Relaxed structures from a DFT study of these cases:
- C on O's site with added H near the interface of amorphous SiO2 on amorphous InGaZnO4 (model 2)
- C on O's site near the interface of amorphous SiO2 on amorphous InGaZnO4 (model 2)

They can include metastable forms and reference structures, such as a clean host or a free molecule. Learned potentials proposed many of the starting structures, and made any amorphous part.

A periodic cell (CGa20HIn20O149Si35Zn20, charge +3), relaxed in r2SCAN:
246
Lattice="11 0 0 0 11 0 0 0 26.7144" pbc="T T T"
In 10.982 8.999 0.023
In 8.397 5.85 0.112
O 3.48 9.028 0.118
Zn 9.018 1.145 0.222
O 6.99 1.491 0.17
Zn 10.723 3.519 0.59
O 7.214 3.996 0.578
O 6.635 6.922 0.739
Zn 5.863 0.197 0.91
O 6.738 9.491 0.912
O 9.72 10.506 0.957
Ga 2.526 10.48 1.08
Zn 2.664 7.525 1.222
O 9.701 7.742 1.234
Zn 2.368 2.505 1.718
O 3.917 6.186 1.735
O 4.217 0.014 1.768
O 9.58 2.397 1.84
O 1.443 9.132 1.822
O 1.036 4.041 2.005
O 9.072 5.31 2.106
O 1.609 0.805 2.153
In 8.46 9.168 2.197
Zn 10.697 6.548 2.34
Zn 10.57 0.649 2.408
In 7.882 3.424 2.554
In 5.692 6.614 2.597
O 1.454 6.792 2.999
O 3.438 3.228 3.11
In 2.782 5.18 3.19
O 6.607 1.961 3.332
O 7.438 7.601 3.44
Ga 4.568 10.203 3.413
O 8.964 10.726 3.497
Ga 1.668 8.55 3.626
In 0.002 3.48 3.706
O 6.739 5.034 3.67
O 3.571 8.679 3.725
Ga 8.477 5.962 3.822
O 6.355 10.131 3.796
Zn 4.835 2.314 4.028
Zn 1.923 0.756 4.213
Ga 7.415 0.598 4.292
O 0.155 1.545 4.292
O 9.133 4.027 4.387
O 10.02 6.765 4.418
O 3.86 0.547 4.465
O 4.418 6.168 4.489
O 0.963 9.928 4.661
O 1.497 4.558 5.088
Zn 6.881 8.618 5.108
Zn 10.087 10.982 5.131
Ga 5.753 5.094 5.351
Ga 3.736 7.619 5.5
O 8.588 1.244 5.601
O 1.839 7.694 5.61
O 4.607 3.558 5.664
Ga 2.758 3.494 6.041
In 0.259 6.279 6.011
O 5.018 8.921 6.024
O 8.319 9.499 6.085
O 6.678 6.717 6.184
O 6.094 0.948 6.283
O 2.377 1.679 6.273
In 8.977 3.154 6.334
O 7.057 4.219 6.466
Ga 1.141 9.38 6.496
In 4.274 10.989 6.475
O 10.946 10.825 6.946
O 9.608 5.232 7.032
Zn 7.759 0.316 7.191
Zn 6.048 2.688 7.216
O 3.984 6.582 7.184
Ga 0.863 1.36 7.335
Ga 7.815 5.787 7.327
O 2.706 9.844 7.348
O 10.799 2.844 7.384
Zn 5.576 7.692 7.53
O 10.931 8.209 7.483
Ga 9.154 8.827 7.524
O 2.71 3.921 7.846
O 7.958 2.206 8.105
Ga 2.927 5.691 8.339
O 1.089 6.042 8.318
Zn 10.978 4.435 8.419
O 8.447 7.343 8.385
O 4.472 0.582 8.629
O 8.383 10.12 8.711
Zn 3.313 2.3 8.784
O 1.655 1.252 9.016
O 5.31 3.131 9.011
O 7.128 5.384 9.104
O 5.442 8.669 9.113
In 3.615 9.714 9.232
Ga 0.627 7.68 9.3
Ga 8.645 2.702 9.693
O 2.525 7.88 9.79
O 9.515 4.395 9.915
Ga 5.627 4.722 9.885
Ga 8.746 6.205 9.883
Zn 9.842 10.676 9.881
O 3.824 5.438 10.032
O 0.294 9.424 10.029
O 10.001 1.566 10.196
In 7.122 9.105 10.178
In 5.451 1.412 10.32
Ga 0.781 1.954 10.438
O 10.468 6.856 10.614
O 1.271 3.752 10.691
O 3.634 2.367 10.954
O 7.415 2.246 11.057
O 7.878 7.298 11.142
O 3.454 10.54 11.21
Ga 3.415 7.162 11.287
O 6.127 10.677 11.305
Ga 3.023 4.147 11.372
Zn 10.758 4.553 11.529
O 8.774 9.899 11.456
In 1.48 9.947 11.608
O 5.783 4.839 11.728
O 5.081 7.83 11.913
O 1.046 1.012 11.98
O 2.602 5.799 12.327
In 9.586 8.15 12.292
In 7.711 0.486 12.403
Zn 6.948 3.538 12.554
O 2.571 8.331 12.583
In 6.615 6.583 12.678
In 2.786 1.599 12.901
In 4.433 9.62 12.851
O 3.433 3.534 13.166
O 8.082 5.047 13.203
O 0.246 9.279 13.298
O 6.278 1.961 13.415
Si 9.703 5.06 13.508
Zn 1.298 7.098 13.469
O 10.412 6.564 13.611
O 7.987 7.928 13.781
O 2.513 10.708 13.877
O 8.883 0.621 14.005
In 3.596 5.261 14.185
O 5.682 10.599 14.204
O 5.4 6.323 14.455
Si 1.153 10.021 14.477
Si 5.755 1.132 14.705
O 1.822 2.475 14.953
O 4.243 1.615 15.141
O 0.197 0.122 15.175
O 2.241 6.5 15.194
H 1.129 1.862 15.27
O 8.705 3.176 15.313
C 9.48 4.195 15.308
Si 9.567 10.971 15.275
Si 8.195 8.145 15.374
O 1.53 8.942 15.606
O 9.081 9.464 15.61
O 4.104 8.292 15.653
Si 5.369 7.281 15.801
Si 3.156 2.5 15.937
O 6.707 1.514 15.976
O 6.7 8.135 16.024
O 3.812 4.029 16.114
O 8.964 6.935 16.139
Si 2.587 7.836 16.092
O 9.968 4.61 16.426
Si 8.127 2.025 16.518
O 9.219 0.88 16.576
O 5.031 6.226 16.978
O 2.68 1.991 17.343
Si 9.323 5.922 17.32
Si 4.581 4.751 17.436
O 2.508 7.67 17.673
O 5.864 3.887 17.839
O 8.119 2.74 17.933
O 8.017 5.35 18.054
O 10.431 6.407 18.333
O 0.534 0.834 18.398
Si 7.31 3.979 18.581
O 3.559 4.802 18.646
Si 1.81 1.817 18.701
O 1.274 3.239 19.239
Si 2.575 7.978 19.273
O 9.821 9.777 19.354
Si 10.749 0.099 19.632
O 3.003 9.496 19.57
O 2.862 1.133 19.712
Si 10.841 6.644 19.909
O 1.148 7.574 19.891
O 3.659 7.031 19.977
O 7.297 3.853 20.168
Si 3.744 5.439 20.153
O 9.803 1.18 20.398
Si 2.547 10.748 20.502
O 0.068 5.177 20.561
O 0.948 10.657 20.639
Si 1.189 4 20.68
O 5.199 5.185 20.72
O 9.703 7.495 20.667
Si 9.252 9.048 20.74
O 2.588 4.747 21.023
O 7.657 9.099 21.041
Si 6.416 4.416 21.43
O 0.944 2.848 21.781
Si 9.303 0.661 21.867
O 9.795 10.07 21.921
O 3.207 10.832 21.941
O 7.685 0.586 21.965
O 5.798 3.189 22.268
O 7.258 5.441 22.307
O 5.566 9.899 22.331
Si 7.157 10.056 22.286
O 9.964 1.6 22.991
Si 4.349 10.668 23.053
Si 0.42 2.288 23.205
O 9.57 5.023 23.418
O 8.694 7.427 23.374
O 4.928 1.071 23.6
Si 8.193 5.888 23.555
Si 5.296 2.632 23.684
O 7.774 9.772 23.765
O 1.336 1.224 24.036
O 3.924 3.362 24.212
O 0.455 3.514 24.234
O 0.899 6.028 24.287
O 3.727 9.854 24.291
Si 8.798 8.678 24.4
Si 10.735 4.918 24.508
O 6.46 2.914 24.785
O 3.206 7.294 24.814
O 10.259 9.146 24.822
O 7.518 5.649 24.972
Si 3.942 8.646 25.333
Si 2.023 6.352 25.401
O 5.54 8.387 25.417
Si 1.177 1.252 25.662
Si 3.433 3.513 25.742
O 8.107 8.2 25.819
O 2.694 4.933 25.946
O 10.203 4.922 26.063
O 10.764 1.833 26.206
O 2.366 2.329 26.277
O 1.488 10.786 26.263
Si 6.356 2.956 26.402
Si 6.665 8.267 26.541
O 1.282 7.136 26.611
O 4.736 3.18 26.703

A periodic cell (CGa20HIn20O149Si35Zn20, charge +3), relaxed in r2SCAN:
246
Lattice="11 0 0 0 11 0 0 0 26.7144" pbc="T T T"
O 4.707 3.183 0.024
In 10.964 8.998 0.02
In 8.4 5.878 0.149
O 3.457 9.031 0.093
Zn 9.004 1.142 0.231
O 6.979 1.509 0.195
Zn 10.715 3.517 0.586
O 7.186 4.015 0.606
O 6.612 6.939 0.742
Zn 5.853 0.215 0.929
O 6.709 9.502 0.917
O 9.704 10.499 0.965
Ga 2.514 10.468 1.075
Zn 2.66 7.523 1.206
O 9.679 7.733 1.226
Zn 2.354 2.478 1.73
O 3.903 6.185 1.731
O 1.442 9.111 1.82
O 4.204 10.996 1.771
O 9.581 2.395 1.851
O 1.036 4.025 2.001
O 9.081 5.301 2.114
O 1.597 0.779 2.159
In 8.433 9.165 2.196
Zn 10.687 6.556 2.343
Zn 10.554 0.628 2.417
In 7.87 3.409 2.559
In 5.68 6.608 2.599
O 1.438 6.773 3.018
O 3.428 3.208 3.114
In 2.772 5.161 3.173
O 6.601 1.936 3.329
O 7.436 7.589 3.435
Ga 4.566 10.177 3.41
O 8.939 10.71 3.506
Ga 1.673 8.533 3.621
In 10.98 3.445 3.681
O 6.733 5.02 3.656
O 3.573 8.653 3.731
Ga 8.473 5.953 3.821
O 6.349 10.106 3.803
Zn 4.83 2.291 4.013
Zn 1.92 0.735 4.22
Ga 7.384 0.585 4.335
O 0.148 1.518 4.286
O 9.126 4.015 4.378
O 10.008 6.772 4.422
O 3.862 0.523 4.463
O 4.407 6.139 4.487
O 0.966 9.902 4.658
O 1.502 4.527 5.071
Zn 6.905 8.607 5.118
Zn 10.076 10.947 5.118
Ga 5.752 5.064 5.335
Ga 3.746 7.596 5.507
O 8.606 1.228 5.602
O 1.84 7.672 5.625
O 4.619 3.524 5.654
Ga 2.767 3.46 6.021
In 0.296 6.226 5.955
O 5.03 8.893 6.031
O 6.685 6.705 6.13
O 8.334 9.498 6.119
O 6.133 0.919 6.237
O 2.364 1.653 6.257
In 8.975 3.129 6.324
O 7.069 4.201 6.45
Ga 1.154 9.361 6.493
In 4.312 10.957 6.461
O 10.934 10.795 6.925
O 9.631 5.212 6.965
Zn 7.791 0.302 7.213
Zn 6.069 2.657 7.208
Ga 7.85 5.797 7.248
O 4 6.565 7.187
Ga 0.847 1.329 7.316
O 10.805 2.823 7.348
O 2.719 9.833 7.325
Zn 5.61 7.651 7.533
O 10.992 8.263 7.596
Ga 9.206 8.863 7.56
O 2.753 3.882 7.827
O 7.971 2.165 8.115
Zn 10.948 4.425 8.343
Ga 2.943 5.652 8.325
O 1.104 6 8.288
O 8.52 7.324 8.306
O 4.498 0.569 8.587
Zn 3.291 2.238 8.746
O 8.408 10.107 8.77
O 1.617 1.169 8.999
O 5.402 3.116 9.008
O 7.061 5.511 8.997
O 5.465 8.681 9.084
In 3.619 9.686 9.195
Ga 0.648 7.649 9.32
Ga 8.613 2.641 9.735
O 9.42 4.378 9.835
Ga 5.671 4.722 9.834
Ga 8.679 6.209 9.813
O 2.504 7.86 9.797
O 3.876 5.439 10.018
Zn 9.808 10.693 10.005
O 10.036 1.578 10.193
In 7.08 9.14 10.227
In 5.395 1.415 10.337
Ga 0.826 1.981 10.415
O 0.094 9.251 10.395
O 10.489 6.709 10.541
O 1.317 3.776 10.616
O 3.554 2.358 10.788
O 7.4 2.176 11.128
O 7.945 7.328 11.122
O 3.42 10.504 11.112
Zn 10.88 4.83 11.181
Ga 3.093 4.13 11.284
Ga 3.425 7.161 11.31
O 6.046 10.687 11.367
O 8.664 9.975 11.537
O 6.009 4.877 11.645
In 1.5 10.046 11.71
O 5.125 7.834 11.871
O 1.046 1.118 12.005
In 9.675 8.262 12.192
O 2.589 5.773 12.313
In 7.596 0.457 12.588
Zn 6.924 3.51 12.595
O 2.64 8.37 12.6
In 6.646 6.593 12.687
In 4.451 9.668 12.757
O 3.791 3.53 12.964
In 2.565 1.834 13.182
Si 9.8 5.162 13.184
O 8.222 4.954 13.32
O 0.272 9.279 13.367
O 10.497 6.598 13.476
Zn 1.387 7.17 13.508
O 6.397 2.013 13.644
O 8.091 7.806 13.742
O 2.397 10.808 13.89
O 8.722 0.348 14.248
In 3.516 5.114 14.214
O 5.611 10.64 14.171
O 5.381 6.234 14.434
Si 1.121 10.051 14.576
Si 5.671 1.128 14.8
O 1.977 3.026 14.855
O 4.157 1.645 15.159
O 2.276 6.496 15.198
O 0.088 0.018 15.348
Si 8.289 7.875 15.352
Si 9.493 10.69 15.464
O 1.64 8.953 15.632
O 4.195 8.219 15.708
O 9.265 9.099 15.693
Si 5.435 7.176 15.79
H 10.739 2.528 15.948
Si 3.106 2.648 15.927
O 6.792 8.009 15.961
O 8.723 2.941 16.057
O 8.916 6.528 16.052
Si 2.663 7.815 16.112
O 6.534 1.308 16.173
C 9.95 3.25 16.18
O 3.973 4.051 16.193
O 10.323 4.404 16.537
O 8.983 0.406 16.841
Si 7.937 1.596 16.869
O 5.229 6.176 17.041
O 2.532 2.058 17.268
Si 9.372 5.656 17.313
Si 4.69 4.742 17.524
O 2.57 7.623 17.69
O 5.881 3.801 18.017
O 8.228 4.868 18.083
O 7.856 2.23 18.327
O 10.358 6.391 18.308
O 0.452 0.879 18.39
Si 1.752 1.844 18.66
O 3.592 4.854 18.668
Si 7.316 3.699 18.755
O 1.234 3.258 19.241
Si 2.565 7.973 19.281
O 9.793 9.79 19.365
Si 10.715 0.115 19.637
O 2.831 1.136 19.627
O 2.986 9.498 19.562
O 1.102 7.591 19.826
Si 10.806 6.649 19.877
O 3.61 7.045 20.067
Si 3.737 5.451 20.19
O 7.325 3.813 20.336
O 9.785 1.192 20.424
Si 2.534 10.772 20.463
O 0.058 5.197 20.553
O 0.937 10.678 20.617
Si 1.169 4.01 20.687
O 9.676 7.497 20.653
Si 9.231 9.051 20.743
O 5.196 5.192 20.751
O 2.579 4.729 21.036
O 7.636 9.103 21.048
Si 6.377 4.421 21.514
O 0.91 2.858 21.786
Si 9.284 0.661 21.885
O 9.779 10.07 21.929
O 3.206 10.897 21.898
O 7.665 0.593 21.971
O 5.722 3.192 22.317
O 5.541 9.915 22.32
Si 7.131 10.064 22.286
O 7.186 5.463 22.395
O 9.947 1.593 23.014
Si 4.315 10.674 23.037
Si 0.4 2.29 23.213
O 9.537 5.026 23.437
O 8.681 7.436 23.396
O 4.893 1.053 23.649
Si 8.17 5.904 23.6
Si 5.246 2.619 23.73
O 7.745 9.781 23.765
O 1.324 1.23 24.043
O 3.874 3.347 24.25
O 0.431 3.515 24.244
O 3.674 9.815 24.236
O 0.879 6.025 24.289
Si 8.777 8.698 24.407
Si 10.712 4.919 24.517
O 6.419 2.922 24.816
O 3.199 7.266 24.821
O 10.237 9.171 24.824
O 7.514 5.672 25.026
Si 3.92 8.639 25.31
Si 2.001 6.344 25.407
O 5.522 8.406 25.406
Si 1.153 1.246 25.668
Si 3.398 3.508 25.779
O 8.086 8.234 25.829
O 2.655 4.926 25.975
O 10.193 4.926 26.075
O 10.739 1.827 26.206
O 2.338 2.317 26.302
O 1.463 10.778 26.266
Si 6.331 2.972 26.433
Si 6.639 8.282 26.54
O 1.262 7.14 26.61

A periodic cell (CGa20HIn20O149Si35Zn20, charge +3), relaxed in r2SCAN:
246
Lattice="11 0 0 0 11 0 0 0 26.7144" pbc="T T T"
O 4.707 3.189 0.027
In 10.962 9.013 0.016
In 8.408 5.853 0.128
O 3.47 9.021 0.12
Zn 9.005 1.157 0.234
O 6.975 1.5 0.19
Zn 10.734 3.518 0.589
O 7.198 4.001 0.591
O 6.65 6.925 0.748
Zn 5.851 0.184 0.887
O 6.727 9.488 0.907
O 9.708 10.517 0.967
Ga 2.522 10.472 1.087
Zn 2.649 7.52 1.218
O 9.691 7.759 1.234
Zn 2.369 2.495 1.743
O 3.919 6.191 1.731
O 4.215 0.018 1.767
O 9.591 2.406 1.849
O 1.443 9.128 1.835
O 1.053 4.044 2
O 9.095 5.317 2.107
O 1.609 0.796 2.167
In 8.451 9.19 2.207
Zn 10.709 6.588 2.341
Zn 10.573 0.654 2.419
In 7.895 3.437 2.561
In 5.696 6.63 2.595
O 1.465 6.801 3.018
O 3.419 3.219 3.158
In 2.791 5.185 3.186
O 6.633 1.981 3.361
O 7.448 7.616 3.441
Ga 4.596 10.215 3.412
O 8.986 10.744 3.515
Ga 1.7 8.565 3.638
In 0.013 3.49 3.698
O 6.759 5.052 3.665
O 3.607 8.686 3.724
Ga 8.496 5.98 3.816
O 6.385 10.145 3.79
Zn 4.856 2.32 4.025
Zn 1.945 0.771 4.224
Ga 7.437 0.613 4.32
O 0.176 1.562 4.304
O 9.155 4.048 4.389
O 10.031 6.801 4.408
O 3.889 0.551 4.474
O 4.443 6.178 4.48
O 1.011 9.945 4.683
O 1.518 4.576 5.084
Zn 6.918 8.634 5.115
Zn 10.118 10.996 5.147
Ga 5.788 5.128 5.35
Ga 3.78 7.632 5.496
O 8.623 1.27 5.623
O 1.887 7.715 5.618
O 4.649 3.58 5.665
Ga 2.788 3.503 6.015
In 0.292 6.314 5.984
O 5.053 8.937 6.034
O 8.359 9.529 6.077
O 6.705 6.745 6.184
O 6.128 0.951 6.271
O 2.404 1.692 6.265
In 9.018 3.178 6.342
O 7.115 4.252 6.451
Ga 1.205 9.407 6.521
In 4.301 10.991 6.486
O 9.663 5.259 7.008
O 10.991 10.843 6.958
Zn 6.068 2.728 7.132
Zn 7.795 0.344 7.206
O 4.042 6.585 7.167
Ga 7.865 5.823 7.312
Ga 0.906 1.378 7.352
O 10.818 2.847 7.414
O 2.758 9.859 7.414
O 10.981 8.233 7.477
Ga 9.211 8.868 7.515
Zn 5.6 7.722 7.553
O 2.72 3.932 7.822
O 7.943 2.209 8.155
Ga 2.986 5.689 8.312
O 1.166 6.091 8.329
Zn 0.067 4.47 8.385
O 8.496 7.377 8.351
O 4.525 0.625 8.63
O 8.426 10.142 8.703
Zn 3.367 2.338 8.782
O 5.349 3.247 8.911
O 1.725 1.268 9.024
O 7.156 5.451 9.096
O 5.453 8.657 9.169
Ga 0.678 7.721 9.294
In 3.691 9.805 9.331
Ga 8.726 2.753 9.693
O 9.558 4.45 9.836
Ga 5.66 4.789 9.882
Ga 8.779 6.26 9.855
O 2.556 8.005 9.868
Zn 9.844 10.718 9.912
O 3.864 5.497 10.013
O 0.274 9.438 10.045
In 5.698 1.559 10.144
O 10.062 1.597 10.182
In 7.151 9.17 10.179
Ga 0.826 1.98 10.436
O 1.313 3.793 10.569
O 10.516 6.859 10.579
O 3.827 2.456 10.89
O 7.529 2.348 11.101
O 7.911 7.336 11.133
O 6.227 10.835 11.129
Ga 3.009 4.132 11.345
Ga 3.467 7.18 11.296
Zn 10.839 4.724 11.379
O 3.526 10.529 11.439
O 8.769 9.956 11.479
In 1.477 9.937 11.618
O 5.837 4.853 11.739
O 1.179 1.04 11.948
O 5.068 7.863 12.054
O 2.723 5.769 12.325
In 9.603 8.231 12.289
In 7.649 0.489 12.477
In 3.103 1.373 12.641
Zn 7.06 3.582 12.583
O 2.496 8.275 12.611
In 6.659 6.594 12.678
O 3.068 3.412 13.155
O 0.184 9.419 13.248
In 4.232 9.432 13.244
O 8.201 5.046 13.278
Si 9.832 5.15 13.375
O 6.258 2.052 13.455
O 10.444 6.684 13.53
Zn 1.339 6.995 13.48
O 7.985 7.914 13.776
O 2.471 10.687 13.974
O 8.764 0.544 14.131
In 3.659 5.103 14.161
O 5.642 10.68 14.155
H 1.674 3.055 14.331
O 5.452 6.18 14.456
Si 1.069 10.025 14.509
Si 5.691 1.2 14.718
O 10.209 4.526 14.946
O 4.139 1.65 15.057
O 1.66 2.746 15.248
O 2.289 6.364 15.17
O 0.1 0.005 15.324
Si 8.168 8.055 15.382
Si 9.482 10.887 15.389
O 4.098 8.208 15.464
O 1.48 8.787 15.48
O 9.06 9.343 15.684
O 8.727 3.172 15.771
Si 5.369 7.187 15.76
C 9.443 4.221 15.925
O 6.587 1.552 16.034
Si 3.088 2.52 15.956
Si 2.579 7.747 16.004
O 6.651 8.104 15.984
O 3.878 4.005 16.126
O 8.836 6.766 16.119
O 9.038 0.726 16.712
Si 7.997 1.918 16.717
O 5.035 6.204 16.988
Si 9.17 5.668 17.243
O 2.778 1.935 17.384
Si 4.548 4.739 17.474
O 2.624 7.673 17.587
O 5.747 3.823 17.99
O 7.911 5.177 18.097
O 7.922 2.517 18.185
O 10.353 6.126 18.204
O 0.546 0.791 18.374
O 3.477 4.865 18.636
Si 1.824 1.772 18.684
Si 7.195 3.856 18.72
O 1.267 3.194 19.213
Si 2.521 7.954 19.193
O 9.788 9.752 19.295
O 2.933 9.47 19.516
Si 10.736 0.058 19.592
O 1.037 7.518 19.627
O 2.832 1.1 19.751
Si 10.768 6.54 19.752
O 3.534 7.035 20.028
Si 3.676 5.444 20.165
O 7.249 3.843 20.303
O 9.801 1.138 20.37
O 0.053 5.138 20.516
O 9.636 7.424 20.497
Si 2.506 10.697 20.495
O 0.908 10.595 20.623
Si 1.162 3.951 20.655
O 5.145 5.218 20.718
Si 9.214 8.987 20.658
O 2.557 4.692 21.032
O 7.623 9.044 20.998
Si 6.329 4.458 21.497
Si 9.299 0.594 21.828
O 0.903 2.805 21.76
O 7.678 0.541 21.912
O 9.762 9.99 21.862
O 3.166 10.74 21.936
Si 7.142 10.017 22.242
O 5.69 3.234 22.313
O 5.55 9.882 22.308
O 7.161 5.492 22.371
O 9.964 1.507 22.973
Si 4.326 10.634 23.037
Si 0.395 2.243 23.189
O 9.519 5 23.417
O 8.715 7.417 23.377
O 4.878 1.056 23.572
Si 8.164 5.898 23.577
Si 5.227 2.616 23.711
O 7.754 9.749 23.727
O 1.331 1.214 24.046
O 0.403 3.484 24.204
O 3.859 3.333 24.253
O 0.871 6.001 24.289
O 3.73 9.829 24.293
Si 8.795 8.685 24.384
Si 10.7 4.891 24.492
O 6.4 2.897 24.805
O 3.179 7.275 24.827
O 10.247 9.177 24.812
O 7.508 5.669 25.004
Si 3.931 8.623 25.337
Si 1.986 6.34 25.409
O 5.527 8.352 25.424
Si 1.159 1.243 25.67
Si 3.396 3.509 25.783
O 8.104 8.22 25.808
O 2.651 4.926 25.977
O 10.188 4.898 26.054
O 10.746 1.827 26.207
O 2.339 2.318 26.31
O 1.471 10.777 26.276
Si 6.328 2.962 26.425
Si 6.666 8.261 26.536
O 1.25 7.137 26.616

A periodic cell (CGa20HIn20O149Si35Zn20, charge +2, net moment 1 μB), relaxed in r2SCAN:
246
Lattice="11 0 0 0 11 0 0 0 26.7144" pbc="T T T"
In 8.367 5.769 0.092
In 0 9.015 0.085
Zn 8.998 1.183 0.234
O 6.967 1.453 0.169
O 3.493 9.029 0.16
Zn 10.716 3.514 0.606
O 7.213 3.946 0.564
O 6.683 6.898 0.773
Zn 5.857 0.157 0.919
O 6.753 9.466 0.926
Ga 2.54 10.491 1.111
O 9.706 10.564 1.054
Zn 2.657 7.526 1.235
O 9.73 7.828 1.321
Zn 2.336 2.531 1.7
O 3.941 6.2 1.715
O 4.227 0.017 1.804
O 9.548 2.392 1.812
O 1.437 9.16 1.838
O 1.014 4.057 2.011
O 9.075 5.328 2.091
O 1.614 0.826 2.177
In 8.424 9.173 2.279
Zn 10.704 6.55 2.351
Zn 10.569 0.702 2.475
In 7.891 3.423 2.576
In 5.706 6.621 2.61
O 3.445 3.26 3.046
O 1.482 6.815 2.958
In 2.813 5.212 3.192
O 6.602 1.994 3.379
O 7.457 7.609 3.48
Ga 4.606 10.211 3.453
O 9.037 10.773 3.513
Ga 1.653 8.563 3.646
O 6.76 5.043 3.657
O 3.566 8.712 3.726
In 0.062 3.55 3.778
Ga 8.501 5.958 3.836
O 6.424 10.159 3.776
Zn 4.807 2.361 4.001
O 0.142 1.564 4.233
Zn 1.941 0.796 4.279
O 9.149 4.023 4.377
O 10.066 6.724 4.43
O 3.902 0.568 4.489
Ga 7.293 0.679 4.482
O 4.446 6.204 4.455
O 0.936 9.967 4.654
O 1.537 4.607 5.068
Zn 6.928 8.631 5.158
Zn 10.066 10.932 5.186
Ga 5.761 5.112 5.344
Ga 3.748 7.668 5.478
O 8.657 1.248 5.63
O 4.611 3.585 5.624
O 1.825 7.736 5.571
O 5.065 8.967 5.984
Ga 2.778 3.56 6.074
In 0.272 6.302 6.097
O 8.437 9.513 6.061
O 6.206 0.935 6.218
O 2.354 1.743 6.205
O 6.688 6.729 6.166
In 9.033 3.192 6.36
O 7.081 4.222 6.411
In 4.337 0.023 6.504
Ga 1.151 9.414 6.497
O 10.985 10.892 6.926
O 9.607 5.236 7.04
O 3.98 6.634 7.087
Zn 6.119 2.702 7.226
Zn 7.856 0.377 7.315
O 10.895 2.933 7.317
Ga 7.816 5.789 7.315
O 2.732 9.873 7.293
Ga 0.902 1.415 7.362
Zn 5.576 7.689 7.522
O 10.96 8.294 7.537
Ga 9.157 8.852 7.592
O 2.774 4.034 7.841
O 8.019 2.251 8.09
O 1.075 6.069 8.241
Ga 2.955 5.84 8.36
O 8.471 7.331 8.355
Zn 0.022 4.428 8.517
O 4.498 0.631 8.57
Zn 3.352 2.435 8.81
O 8.366 10.105 8.768
O 1.701 1.314 9.018
O 5.421 3.131 8.969
O 5.448 8.725 9.049
O 7.108 5.398 9.055
In 3.598 9.74 9.199
Ga 0.66 7.728 9.333
O 2.555 7.818 9.64
Ga 8.621 2.685 9.76
Ga 8.699 6.17 9.85
Ga 5.624 4.707 9.901
O 3.993 5.642 9.918
O 10.028 1.541 10.02
O 9.479 4.391 9.96
Zn 9.765 10.644 10.077
O 0.249 9.388 10.231
In 7.01 9.056 10.312
In 5.369 1.457 10.393
Ga 0.764 1.999 10.422
O 1.191 3.827 10.592
O 10.497 6.786 10.56
O 3.669 2.58 10.776
O 7.403 2.189 11.082
O 7.905 7.238 11.142
O 3.424 10.551 11.082
Ga 3.57 7.14 11.191
O 6.033 10.697 11.299
Ga 2.864 4.002 11.521
Zn 10.825 4.922 11.455
O 8.655 9.85 11.562
O 5.88 4.795 11.732
In 1.518 10.076 11.74
O 5.212 7.921 11.875
O 0.871 1.087 12
O 2.787 5.75 12.258
In 9.605 8.071 12.282
O 2.628 8.288 12.41
In 7.504 0.429 12.556
Zn 7.075 3.507 12.619
In 6.643 6.512 12.714
In 4.346 9.727 12.822
O 10.6 3.703 13.127
O 8.24 4.954 13.201
O 2.784 3.404 13.289
O 10.548 6.235 13.289
O 6.136 2.057 13.423
Zn 1.381 7.083 13.357
O 0.25 9.002 13.365
In 1.054 2.2 13.688
O 8.067 7.8 13.776
O 2.358 10.559 13.793
O 8.936 0.823 13.878
Si 9.73 4.875 13.894
O 5.699 10.684 14.132
In 3.49 5.079 14.237
O 5.309 6.215 14.402
Si 1.085 9.884 14.517
Si 5.64 1.219 14.73
O 0.105 0.07 15.018
O 2.17 6.482 15.129
Si 9.472 0.102 15.196
O 4.148 1.586 15.246
Si 8.151 8.187 15.355
O 8.857 9.629 15.471
O 1.603 2.58 15.568
O 8.425 3.507 15.628
O 4.045 8.23 15.575
Si 5.308 7.212 15.725
O 1.46 8.921 15.748
C 9.574 4.43 15.753
O 6.682 1.536 15.945
O 6.617 8.11 15.883
H 10.473 3.857 16.024
Si 3.095 2.455 16.102
Si 2.547 7.78 16.072
O 3.809 4.013 16.17
O 8.986 7.135 16.237
O 9.214 1.041 16.477
Si 8.066 2.173 16.517
O 5.046 6.204 16.956
Si 9.239 5.773 17.085
Si 4.561 4.753 17.471
O 2.994 1.948 17.61
O 2.587 7.551 17.646
O 7.945 5.29 17.939
O 5.785 3.862 17.958
O 8.006 2.616 18.067
O 10.393 6.116 18.173
O 0.635 0.777 18.425
Si 7.28 3.956 18.586
O 3.525 4.889 18.672
Si 1.905 1.769 18.784
Si 2.497 7.933 19.223
O 1.298 3.189 19.258
O 9.789 9.767 19.298
O 2.91 9.465 19.496
Si 10.767 0.051 19.603
Si 10.752 6.534 19.712
O 1.012 7.539 19.685
O 2.818 1.093 19.939
O 3.513 7.052 20.098
O 7.312 3.972 20.189
Si 3.694 5.462 20.195
O 9.835 1.129 20.395
O 0.057 5.152 20.52
O 9.607 7.413 20.468
Si 2.488 10.634 20.547
Si 9.216 8.977 20.645
Si 1.172 3.978 20.671
O 0.89 10.535 20.666
O 5.159 5.263 20.768
O 7.626 9.036 21.01
O 2.574 4.7 21.062
Si 6.412 4.511 21.424
Si 9.321 0.579 21.84
O 0.895 2.843 21.791
O 7.7 0.53 21.949
O 9.752 9.965 21.879
O 3.133 10.553 21.999
O 5.825 3.276 22.282
O 7.248 5.549 22.307
O 5.575 9.869 22.342
Si 7.166 10.004 22.258
O 9.979 1.492 22.996
Si 4.342 10.628 23.041
Si 0.402 2.247 23.199
O 4.849 1.108 23.435
O 9.549 4.976 23.422
O 8.826 7.412 23.427
Si 8.212 5.904 23.549
Si 5.272 2.642 23.637
O 7.758 9.715 23.755
O 1.344 1.209 24.046
O 3.915 3.372 24.21
O 0.423 3.47 24.245
O 0.886 6.003 24.298
Si 8.821 8.688 24.422
O 3.829 9.913 24.392
Si 10.724 4.885 24.502
O 6.426 2.842 24.777
O 3.172 7.336 24.823
O 10.236 9.258 24.906
O 7.5 5.657 24.953
Si 2.009 6.362 25.404
Si 3.96 8.649 25.374
O 5.543 8.311 25.467
Si 1.175 1.25 25.666
Si 3.427 3.522 25.737
O 8.133 8.179 25.835
O 2.7 4.95 25.947
O 10.194 4.902 26.062
O 10.759 1.815 26.221
O 2.351 2.345 26.278
O 1.496 10.792 26.294
Si 6.334 2.914 26.391
O 1.265 7.141 26.619
Si 6.696 8.233 26.561
O 4.724 3.175 26.703
